Relaxed structures: P63/mmc Ti(0001) on P63/mmc MoSe2(0001)

4 cells of Ti(0001) on 3 of MoSe2(0001), with [2-1-10] along [1-100]; the film is strained by −2.2% and −2.2% in the plane and +1.4% along its normal. The learned potential PET-MAD placed the film on the substrate, for up to three pairs of terminations. DFT then relaxed up to 6 Å on each side of the interface, with the rest of the substrate held and the rest of the film rigid, and the same atoms of each slab alone.

The interface (Mo12Se24Ti20), relaxed in r2SCAN+rVV10:
56
Lattice="0 5.733 0 -4.9649 -2.8665 0 0 0 48" pbc="T T F"
Se -4.96 0.955 6.733
Se -1.65 0.955 6.733
Se -3.305 3.822 6.733
Mo -4.962 -0.956 8.388
Mo -3.307 1.91 8.388
Mo -1.652 4.777 8.388
Se -4.963 0.954 10.037
Se -1.653 0.954 10.037
Se -3.308 3.821 10.037
Se -1.655 -0.956 13.322
Se -3.31 1.911 13.322
Se 0 1.911 13.322
Mo -3.31 -1.911 14.981
Mo -1.655 0.955 14.981
Mo 0 3.822 14.981
Se -1.655 -0.956 16.64
Se -3.31 1.911 16.64
Se 0 1.911 16.64
Se -3.31 -1.911 19.885
Se -1.655 0.955 19.885
Se 0 3.822 19.885
Mo -1.655 -0.956 21.544
Mo -3.31 1.911 21.544
Mo 0 1.911 21.544
Se -3.31 -1.911 23.203
Se -1.655 0.955 23.203
Se 0 3.822 23.203
Se -1.653 -0.947 26.446
Se -3.31 1.921 26.369
Se 0 1.92 26.453
Mo -4.908 1 28.065
Mo -1.715 0.993 28.063
Mo -3.305 3.766 28.064
Se -1.654 -0.945 29.846
Se -3.308 1.922 29.768
Se 0 1.918 29.858
Ti -3.286 -1.009 32.036
Ti -0.889 0.494 32.039
Ti -0.774 3.408 32.031
Ti -3.306 1.903 32.294
Ti -1.655 -0.954 34.32
Ti -4.178 -2.366 34.377
Ti -4.135 0.423 34.382
Ti -1.604 1.944 34.372
Ti -3.308 -0.956 36.754
Ti -0.826 0.477 36.754
Ti -3.308 1.91 36.754
Ti -0.826 3.343 36.754
Ti -4.137 0.475 39.143
Ti -1.655 1.908 39.143
Ti -4.137 3.341 39.143
Ti -1.655 4.775 39.143
Ti -3.318 -0.963 41.342
Ti -0.835 0.471 41.342
Ti -3.318 1.904 41.342
Ti -0.835 3.337 41.342

The strained slab of P63/mmc Ti(0001) alone (Ti20), relaxed in r2SCAN+rVV10:
20
Lattice="0 5.733 0 -4.9649 -2.8665 0 0 0 22.4" pbc="T T F"
Ti -3.299 -0.937 6.606
Ti -0.816 0.496 6.606
Ti -3.299 1.929 6.606
Ti -0.816 3.362 6.606
Ti -4.131 -2.381 8.793
Ti -1.649 -0.947 8.793
Ti -4.131 0.486 8.793
Ti -1.649 1.919 8.793
Ti -3.304 -0.947 11.196
Ti -0.821 0.486 11.196
Ti -3.304 1.919 11.196
Ti -0.821 3.353 11.196
Ti -4.132 -2.383 13.585
Ti -1.65 -0.949 13.585
Ti -4.132 0.484 13.585
Ti -1.65 1.917 13.585
Ti -3.313 -0.954 15.784
Ti -0.83 0.48 15.784
Ti -3.313 1.913 15.784
Ti -0.83 3.346 15.784
